Relaxed structures: GaAs0.125Sb0.875/Al0.25Ga0.75As0.3125Sb0.6875 on InP(001)

Each layer is strained to the substrate's lattice, and an alloy is one quasirandom cell.

A superlattice of the two layers (Al7As10Ga41Sb38), relaxed in r2SCAN:
96
Lattice="8.3226 0 0 0 8.3226 0 0 0 36.7833" pbc="T T T"
Ga 4.192 4.144 0.756
Ga 8.298 4.128 0.784
Ga 0.106 0.034 0.918
Ga 4.065 0.021 0.898
Sb 2.1 4.141 2.307
As 2.101 0.036 2.381
Sb 6.232 0.033 2.374
Sb 6.227 4.127 2.369
Ga 2.089 6.324 3.775
Ga 2.162 2.018 3.88
Ga 6.243 6.243 3.872
Ga 6.143 2.076 3.986
Sb 0.015 2.072 5.412
As 4.132 2.067 5.405
Sb 0.026 6.253 5.39
Sb 4.143 6.252 5.391
Ga 4.157 0.09 6.885
Ga 4.146 4.068 6.867
Ga 0.013 4.166 6.958
Ga 0.002 8.32 6.969
Sb 2.099 0.011 8.494
Sb 6.223 0.016 8.494
Sb 2.101 4.149 8.494
Sb 6.222 4.146 8.498
Ga 2.096 6.241 10.049
Ga 2.081 2.08 10.06
Ga 6.245 2.067 10.095
Ga 6.23 6.256 10.071
Sb 0.024 2.062 11.643
Sb 4.141 2.063 11.639
Sb 0.02 6.256 11.646
Sb 4.145 6.262 11.643
Ga 4.071 0.002 13.245
Ga 0.016 4.144 13.195
Ga 4.149 4.162 13.164
Ga 0.104 0.014 13.267
As 2.104 0.02 14.733
Sb 6.233 0.015 14.723
Sb 6.224 4.135 14.721
Sb 2.102 4.15 14.768
Ga 6.245 6.236 16.235
Ga 2.087 6.36 16.194
Ga 2.172 1.971 16.273
Ga 6.144 2.073 16.322
As 4.16 2.03 17.778
Sb 8.321 2.045 17.771
Sb 0.004 6.283 17.784
Sb 4.164 6.264 17.779
Ga 4.15 4.05 19.201
Ga 4.228 0.082 19.309
Ga 0.017 4.155 19.285
Al 8.203 0.013 19.416
Sb 2.091 0.027 20.843
As 6.199 0.03 20.829
Sb 2.104 4.133 20.828
Sb 6.224 4.141 20.819
Al 6.235 1.966 22.346
Al 6.227 6.365 22.286
Ga 2.086 2.084 22.43
Ga 2.099 6.238 22.361
Sb 0.003 6.28 23.914
Sb 4.164 6.283 23.914
Sb 4.165 2.047 23.982
Sb 8.32 2.044 23.97
Ga 4.173 4.198 25.452
Ga 8.314 4.175 25.471
Ga 0.113 8.31 25.586
Ga 4.059 8.291 25.572
Sb 2.099 4.18 27.029
Sb 6.227 4.188 27.033
Sb 6.234 8.302 27.031
As 2.101 8.297 27.061
Ga 2.171 1.984 28.494
Al 6.13 2.08 28.571
Ga 6.239 6.249 28.627
Ga 2.088 6.331 28.572
As 4.143 2.049 29.997
Sb 0.012 2.061 29.992
As 0.002 6.279 29.979
As 4.161 6.27 29.982
Ga 4.146 4.173 31.329
Ga 0.018 4.273 31.394
Ga 4.214 8.306 31.42
Al 8.227 8.217 31.489
Sb 2.097 4.194 32.95
Sb 6.228 4.181 32.931
As 6.215 8.293 32.901
Sb 2.086 8.292 32.96
Al 6.244 1.945 34.374
Al 6.229 6.369 34.436
Ga 2.082 2.083 34.473
Ga 2.101 6.242 34.553
Sb 4.173 2.037 36.012
Sb 8.315 2.036 36.015
Sb 4.181 6.288 36.083
Sb 8.314 6.284 36.082
